Relaxed structures from a DFT study of interstitial H near the interface of HfO2/SiO2 on Si0.75Ge0.25(001) strained to Si

They can include metastable forms and reference structures, such as a clean host or a free molecule. Learned potentials proposed many of the starting structures, and made any amorphous part.

A periodic cell (Ge44H9Hf66O260Si200, charge -1), relaxed in HSE06:
579
Lattice="10.8885 10.8885 0 -10.8885 10.8885 0 1.0626 -0.3853 38.1647" pbc="T T T"
O -7.902 13.773 0.033
O -2.573 8.126 0.144
O 2.836 13.644 0.099
Si -1.413 9.263 0.227
Si 4.037 14.741 0.243
Si -6.612 14.984 0.207
O -2.591 19.01 0.16
Si -1.433 20.142 0.212
Si 1.752 1.895 0.294
Si 1.999 7.017 0.341
Si -6.818 9.404 0.301
Si 4.054 9.365 0.304
Si 1.588 12.628 0.345
H -5.524 16.08 0.323
Si 1.995 17.961 0.309
Si -3.682 6.977 0.417
Si -3.718 17.848 0.386
Si -1.737 3.556 0.513
Si -3.445 12.689 0.537
Si 7.5 12.687 0.515
Si -1.789 14.44 0.51
Si 0.241 8.125 1.522
Ge -8.048 10.997 1.533
Si 0.237 19.033 1.514
Ge -5.303 8.18 1.643
Ge 5.575 8.158 1.643
Si -2.397 10.934 1.644
Ge 2.816 10.934 1.558
Si 8.502 10.924 1.649
Si 5.67 13.657 1.629
Si 3.053 16.39 1.649
Ge 0.115 2.757 1.743
Ge -2.583 5.379 1.748
Si 3.029 5.438 1.695
Si -5.268 13.659 1.66
Ge -2.616 16.271 1.735
Ge 0.044 13.642 1.767
Si -9.368 9.554 2.949
Si 4.286 12.252 2.945
Si -1.093 17.666 2.949
Si -1.086 6.782 2.978
Si 1.505 9.518 2.987
Ge -3.883 9.612 2.991
Ge 6.997 9.602 2.974
Si -6.589 12.244 2.974
Ge 1.535 15.098 3.001
Si -1.099 1.294 3.145
Si -3.981 4.092 3.144
Ge 1.506 4.226 3.05
Si -6.562 6.802 3.113
Si 4.296 6.789 3.113
Si -3.994 14.969 3.145
Si -1.14 12.177 3.18
Ge -2.494 19.038 4.345
Si -2.535 2.708 4.411
Si -7.989 8.213 4.357
Ge -2.497 8.151 4.357
Si 2.904 8.2 4.381
Si -5.291 10.918 4.404
Si 5.602 10.924 4.383
Ge -7.975 13.619 4.363
Si -2.554 13.608 4.433
Ge 2.92 13.619 4.356
Si 0.179 16.396 4.438
Si -5.25 5.471 4.521
Si 0.162 5.507 4.481
Si 5.634 5.474 4.515
Si -10.633 10.846 4.469
Si 0.243 10.842 4.477
Si 6.975 12.256 5.739
Si 1.554 17.748 5.739
Si 1.579 1.366 5.811
Si -1.184 4.091 5.801
Si 4.245 4.103 5.781
Si -3.861 6.826 5.833
Si 7.027 6.827 5.822
Si 1.552 6.858 5.763
Si -6.617 9.537 5.781
Si -1.158 9.515 5.778
Si 4.27 9.55 5.776
Si 9.734 9.516 5.761
Si -3.921 12.255 5.757
Si 1.575 12.254 5.806
Si -1.167 14.982 5.785
Si 4.246 14.99 5.781
Ge -2.543 10.89 7.138
Ge 8.349 10.888 7.127
Ge -5.289 13.608 7.145
Ge 5.608 13.605 7.138
Si 0.196 2.728 7.165
Si -2.504 5.466 7.189
Ge 2.894 5.478 7.16
Si -5.246 8.187 7.175
Ge 0.171 8.151 7.181
Si 5.648 8.195 7.166
Si -7.938 10.926 7.173
Si 2.953 10.933 7.172
Si 0.2 13.622 7.162
Si -2.494 16.36 7.173
Ge 2.891 16.372 7.151
Ge 0.172 19.038 7.166
Si -1.164 1.365 8.522
Si 1.529 4.105 8.547
Si -6.585 6.811 8.543
Si 4.307 6.817 8.537
Ge -9.334 9.566 8.547
Si -1.161 12.256 8.522
Ge -3.904 15.008 8.542
Si 1.532 14.997 8.545
Ge -3.913 4.117 8.553
Si -1.178 6.797 8.601
Si -3.893 9.535 8.561
Si 6.998 9.537 8.556
Ge 1.556 9.573 8.55
Si -6.607 12.257 8.585
Si 4.285 12.261 8.583
Si -1.175 17.687 8.593
Si 2.934 2.792 9.898
Si 5.616 5.471 9.944
Si -2.541 8.184 9.943
Si 8.35 8.185 9.937
Si -5.21 10.915 9.934
Si 0.134 10.896 9.915
Si 5.681 10.916 9.932
Si 11.02 10.89 9.912
Ge -2.54 13.586 9.948
Si 2.938 13.685 9.897
Si 0.197 16.337 9.948
Si 0.195 5.445 9.951
Si -5.279 5.467 9.953
Ge -7.936 8.17 9.955
Ge 2.955 8.172 9.953
Ge 8.347 13.582 9.95
Si 1.539 1.394 11.125
Si 1.543 12.287 11.126
Si -1.197 4.11 11.281
Si -3.919 6.831 11.279
Si 1.551 6.806 11.326
Si 6.972 6.832 11.275
Si -1.207 9.545 11.349
Si 9.681 9.544 11.349
Si -6.524 9.555 11.284
Si 4.366 9.557 11.283
Si -1.195 15.001 11.279
Si 1.55 17.693 11.328
Si 4.294 4.113 11.352
Si -3.898 12.229 11.395
Si 6.989 12.228 11.399
Si 4.291 15 11.361
Ge 0.159 2.655 12.542
Ge -7.944 10.991 12.5
Ge 2.947 10.993 12.5
Ge 0.162 13.547 12.543
Ge -2.572 5.475 12.683
Si 2.966 5.535 12.703
Ge -5.213 8.19 12.749
Si 0.194 8.18 12.677
Ge 5.677 8.189 12.747
Ge -2.57 16.365 12.68
Si 2.964 16.424 12.708
Si 0.193 19.068 12.678
Si -2.562 10.863 12.799
Si 8.325 10.861 12.8
Si -5.242 13.621 12.757
Si 5.647 13.619 12.762
Ge 1.553 4.073 13.88
Si -9.257 9.591 13.868
Si 1.632 9.592 13.867
Ge 1.553 14.962 13.886
Si -1.163 6.848 14.067
Si -6.616 12.22 14.064
Si -1.129 12.204 14.06
Si 4.273 12.218 14.069
Si 9.758 12.202 14.061
Si -3.918 14.993 14.146
Si -1.163 17.736 14.067
Si -6.663 6.914 14.186
Si 4.226 6.913 14.183
Si 6.971 14.993 14.15
Ge -3.863 9.52 14.347
Ge 7.025 9.518 14.348
Si 2.626 2.497 15.227
Si 0.007 5.207 15.218
Si 2.627 13.385 15.229
Si 0.005 16.097 15.22
Si 0.538 0.174 15.293
Si -2.195 2.966 15.309
Si -7.642 8.773 15.342
Si 3.247 8.771 15.341
Si 0.539 11.063 15.292
Si -2.195 13.856 15.307
Si -5.053 5.757 15.446
Si 5.835 5.756 15.445
Si -5.845 10.422 15.384
Si 5.043 10.418 15.386
Si -2.645 7.826 15.628
Si 8.242 7.824 15.627
O 1.552 1.376 15.733
O 1.552 12.265 15.735
O -1.093 4.1 15.782
O -1.096 14.99 15.782
O -3.831 6.744 15.893
O 7.056 6.742 15.893
H 0.765 5.815 16.332
H 0.761 16.706 16.334
O 3.053 3.289 16.578
O -2.737 13.091 16.648
O 3.055 14.176 16.58
O 0.298 10.245 16.699
O 8.153 13.091 16.651
O 0.298 21.134 16.7
O 2.471 8.651 16.816
H 5.28 10.843 16.796
H -5.606 10.852 16.792
O 2.471 19.54 16.817
O 5.124 5.386 16.865
O 5.123 16.278 16.867
O -1.993 8.065 17.123
O -1.994 18.952 17.122
Si 1.274 9.364 17.669
Si 1.273 20.252 17.67
Si 2.584 3.377 18.118
Si 2.584 14.266 18.12
O -4.424 14.42 18.075
O 6.464 14.422 18.074
O 1.065 3.979 18.234
O -0.848 5.913 18.173
Si -3.032 13.598 18.152
Si 7.855 13.6 18.154
O 1.064 14.867 18.233
O -0.85 16.8 18.174
Si 5.31 4.641 18.275
Si 5.309 15.531 18.276
Si -1.099 7.5 18.36
O 0.33 8.254 18.37
Si -1.1 18.387 18.359
O 0.329 19.14 18.369
O -1.669 3.472 18.634
O -1.668 14.358 18.633
O 3.82 4.213 18.783
Si -0.39 4.486 18.806
O -8.931 10.263 18.828
O 1.959 10.265 18.827
O -8.224 12.793 18.75
O 2.665 12.794 18.754
O 3.819 15.104 18.785
Si -0.391 15.373 18.806
O -3.414 12.372 19.108
O 7.472 12.377 19.112
O -4.952 5.568 19.449
O 5.937 5.567 19.448
Si -8.836 11.639 19.679
Si 2.054 11.639 19.68
O -1.871 7.747 19.792
O -1.872 18.636 19.791
O 0.549 1.253 20.048
O 0.549 12.14 20.049
O -4.23 10.069 20.132
O 6.658 10.071 20.132
O -0.178 4.709 20.38
Si -3.363 11.429 20.404
Si 7.524 11.43 20.406
O -0.178 15.596 20.379
O -1.774 11.134 20.618
O 9.115 11.134 20.615
Si -4.515 5.184 20.962
O -7.974 11.459 21.026
O 2.915 11.459 21.028
Si -4.514 16.072 20.961
Si -0.509 1.02 21.219
O -3.076 4.527 21.244
Si -0.508 11.909 21.22
O -3.075 15.416 21.244
Si -1.698 7.981 21.389
Si -1.697 18.869 21.387
Hf -4.898 8.79 21.455
Hf 5.991 8.791 21.456
O 5.267 15.049 21.595
O -5.621 15.05 21.594
O -4.52 6.654 21.665
O 6.371 6.655 21.663
O 3.237 5.759 21.831
O -0.538 8.938 21.784
O -3.834 12.097 21.787
O 7.057 12.096 21.791
O 3.237 16.646 21.832
O -0.537 19.826 21.78
Hf -1.187 4.454 21.989
O -6.742 8.224 22.039
O 4.147 8.225 22.035
Hf -1.186 15.343 21.989
O -0.865 2.404 22.06
O -0.863 13.293 22.061
O -1.582 6.566 22.23
O -3.045 8.552 22.201
O 7.845 8.553 22.201
O -1.58 17.455 22.229
O 2.845 3.146 22.331
O 1.553 7.705 22.312
O 2.846 14.034 22.332
O 1.551 18.591 22.314
Si 3.877 4.369 22.354
Si 3.877 15.257 22.356
O 0.148 0.272 22.498
Si 3.012 7.189 22.532
O 0.149 11.161 22.499
Si 3.01 18.076 22.534
O -5.481 10.252 22.734
O 5.409 10.253 22.737
Hf -7.761 11.92 22.935
Hf 3.13 11.92 22.936
O 0.38 4.8 23.309
Hf 0.695 9.233 23.296
O 0.381 15.688 23.31
Hf 0.693 20.12 23.295
O -8.299 9.954 23.443
O 2.592 9.955 23.446
Hf -3.319 6.63 23.488
Hf -3.318 17.519 23.487
Hf -4.316 11.731 23.679
Hf 6.573 11.733 23.683
O -6.005 12.819 23.729
O 4.885 12.82 23.733
O 1.577 1.816 23.878
O 1.58 12.704 23.881
O 3.833 4.6 24.008
O -4.425 5.004 23.986
O 3.833 15.489 24.009
O -4.425 15.894 23.983
Hf -0.459 1.538 24.114
O -2.042 4.86 24.107
Hf -0.457 12.426 24.117
O -2.041 15.748 24.105
O 3.345 7.211 24.203
O -5.015 7.603 24.208
O 5.874 7.605 24.206
O -2.488 12.864 24.159
O 8.399 12.867 24.162
O 3.344 18.098 24.205
Hf 1.836 3.826 24.335
Hf -6.451 9.191 24.288
Hf 4.44 9.191 24.29
Hf 1.837 14.715 24.337
O 0.568 7.823 24.823
O 0.568 18.712 24.823
Hf -0.47 6.028 24.89
O -2.166 7.434 24.943
O -0.25 10.605 24.896
O 10.634 10.606 24.895
Hf -0.47 16.916 24.891
O -2.165 18.322 24.943
O -4.672 10.15 25.048
O 6.217 10.151 25.052
Hf 5.036 5.913 25.151
O -7.182 11.212 25.223
O 3.709 11.214 25.228
Hf -3.398 14.49 25.172
Hf 7.491 14.491 25.177
Hf 5.036 16.801 25.152
O 0.11 3.06 25.418
O 0.113 13.948 25.42
O 1.371 5.479 25.613
O 1.371 16.368 25.615
O -4.321 12.56 25.679
O 6.569 12.561 25.685
Hf -6.358 13.069 25.861
Hf 4.532 13.07 25.869
O 2.708 2.999 26.047
O 2.709 13.89 26.051
O -5.311 14.889 26.086
O 5.577 14.89 26.09
Hf 2.152 7.31 26.172
O -7.184 8.77 26.187
O 3.705 8.769 26.187
Hf 2.152 18.199 26.173
O -4.193 6.26 26.488
O 6.694 6.261 26.486
O 3.749 6.021 26.666
O -2.282 9.758 26.677
O 8.604 9.76 26.681
O 3.75 16.909 26.669
O -1.105 5.991 26.766
O -1.105 16.879 26.766
Hf -2.589 7.572 26.944
Hf 8.298 7.572 26.945
Hf -4.066 10.634 26.91
Hf 6.822 10.637 26.916
O 1.454 0.766 27.013
O 1.28 9.113 27.033
Hf -0.363 10.418 26.952
Hf 10.523 10.421 26.951
O 1.456 11.653 27.016
O 1.278 20.002 27.033
O -2.908 3.747 27.07
Hf -7.874 10.463 27.076
Hf 3.017 10.463 27.076
O -2.905 14.637 27.062
O -0.965 1.449 27.199
O -0.96 12.335 27.196
Hf 0.933 2.703 27.321
Hf 0.937 13.591 27.324
O -6.198 11.776 27.497
O 4.69 11.779 27.507
O -4.385 8.815 27.719
O 6.498 8.817 27.719
Hf -4.379 4.913 28.061
Hf -4.379 15.799 28.058
O 1.942 6.895 28.225
O -0.915 7.927 28.18
O 1.944 17.785 28.227
O -0.917 18.814 28.18
O -3.628 12.019 28.33
O 7.258 12.023 28.34
O -0.507 3.908 28.356
O -0.504 14.793 28.355
O 2.238 3.779 28.472
Hf -2.017 13.378 28.534
Hf 8.871 13.38 28.541
O 2.242 14.667 28.479
O -5.984 14.566 28.623
O 4.908 14.563 28.629
Hf 3.379 5.46 28.655
O -2.866 6.17 28.706
Hf 3.378 16.351 28.657
O -2.866 17.058 28.703
Hf -0.933 5.85 28.911
Hf -0.934 16.735 28.911
O -5.671 6.393 29.006
O 5.218 6.391 29.003
O -8.12 9.716 29.038
O 2.77 9.711 29.035
O -0.267 10.319 29.029
O 10.617 10.32 29.025
Hf 0.831 8.5 29.139
Hf 0.828 19.389 29.137
Hf -5.297 12.759 29.349
Hf 5.596 12.764 29.366
O 0.91 1.863 29.508
O 0.924 12.748 29.514
Hf -5.117 8.332 29.554
Hf 5.768 8.329 29.553
O -3.588 14.346 29.554
O 7.299 14.349 29.569
O -5.483 10.482 29.801
O 5.406 10.48 29.808
O -7.169 12.39 30.034
O 3.731 12.39 30.055
O 0.178 6.926 30.268
O 0.18 17.81 30.265
Hf 2.348 2.964 30.356
O -1.62 12.748 30.417
O 9.263 12.752 30.427
Hf 2.357 13.851 30.363
O 2.882 5.099 30.53
O -3.505 8.219 30.535
O 7.388 8.224 30.523
O 2.896 15.982 30.536
Hf -7.275 10.369 30.687
Hf 3.612 10.358 30.686
Hf 0.006 11.363 30.743
Hf 10.888 11.364 30.741
O -1.341 4.641 30.905
O -1.341 15.526 30.904
O 0.9 9.345 31.044
O 0.888 20.234 31.04
O -6.47 8.483 31.055
O 4.412 8.475 31.052
O -5.03 13.349 31.372
O 5.854 13.379 31.403
Hf -2.961 14.111 31.552
Hf 7.932 14.12 31.564
O 1.931 0.83 31.748
O 1.063 3.67 31.824
O 1.949 11.721 31.758
O 1.064 14.561 31.82
Si -0.303 4.484 32.124
Si -3.167 8.398 32.103
Si 7.717 8.402 32.093
Si -0.306 15.369 32.123
O 3.516 3.37 32.193
O -3.812 4.914 32.244
O 3.509 14.263 32.222
O -3.83 15.802 32.189
Hf 0.279 7.852 32.313
O -1.712 18.73 32.347
Hf 0.278 18.743 32.307
O 2.404 7.198 32.423
O -1.711 7.827 32.352
O -1.003 10.978 32.434
O 9.874 10.979 32.432
O 2.403 18.087 32.415
O -3.41 9.937 32.497
O 7.466 9.941 32.487
Hf 2.529 5.169 32.627
Si -6.059 13.454 32.64
Hf 2.517 16.063 32.623
Si 4.83 13.476 32.675
O 0.359 5.798 32.771
O -3.071 12.577 32.779
O 7.809 12.582 32.789
O 0.355 16.686 32.769
O -4.378 7.579 32.909
O 6.503 7.577 32.888
O -7.701 9.817 32.853
O 3.216 9.826 32.857
O -6.65 11.968 32.971
O 4.253 11.993 33.029
O 4.735 5.938 33.093
Hf -6.83 7.943 33.122
Hf 4.059 7.937 33.133
Si -2.468 11.126 33.097
Si 8.409 11.126 33.09
Si -8.164 11.342 33.142
Si 2.746 11.348 33.15
O 4.735 16.831 33.097
O -1.125 3.577 33.224
Si 6.386 5.923 33.22
O -1.12 14.456 33.222
Si -4.506 5.931 33.251
O -5.434 14.159 33.953
O 5.426 14.186 34.013
O 0.293 8.706 34.099
O 0.329 19.615 34.084
O 1.908 0.771 34.457
O 1.923 11.654 34.464
O 2.446 5.197 34.579
O 2.451 16.086 34.58
O -3.656 16.717 34.602
O -3.702 5.838 34.664
O 8.265 10.946 34.71
O -2.602 10.954 34.717
Si -0.905 3.421 34.889
Si -0.905 14.304 34.889
O 3.429 7.592 34.983
O 3.438 18.488 34.975
O 0.621 2.876 35.214
O 0.622 13.75 35.224
O -1.595 18.35 35.337
O 3.491 2.527 35.388
O -1.262 4.897 35.422
O -1.625 7.45 35.408
O -2.098 13.382 35.421
O 8.793 13.376 35.414
O -1.23 15.791 35.408
Si -0.13 8.124 35.536
O 3.484 13.401 35.487
Si -5.77 13.667 35.499
Si 5.107 13.661 35.542
Si -0.114 19.029 35.514
Si 1.973 1.963 35.575
Si -2.401 6.048 35.628
Si 2.449 6.435 35.619
O -4.7 12.419 35.62
Si 1.953 12.824 35.597
Si -2.37 16.951 35.576
Si 2.457 17.334 35.604
Si -3.093 12.122 35.725
Si 7.808 12.118 35.724
O 6.196 12.439 35.661
O 0.94 6.967 35.872
O 0.956 17.875 35.87
O -5.427 14.696 36.668
O -0.072 9.185 36.792
O 5.434 14.646 36.799
O -0.089 20.077 36.78
O 1.935 1.318 37.051
O 2.83 5.859 37.087
O -3.019 5.974 37.123
O 1.865 12.128 37.051
O 2.852 16.765 37.073
O -2.989 16.928 37.053
H -5.096 9.56 37.249
H 5.745 9.555 37.249
O -2.801 11.677 37.236
O 8.116 11.666 37.229
H -0.231 3.613 37.342
H -0.236 14.472 37.347
O -6.876 7.922 38.001
O 4.002 7.88 38.017
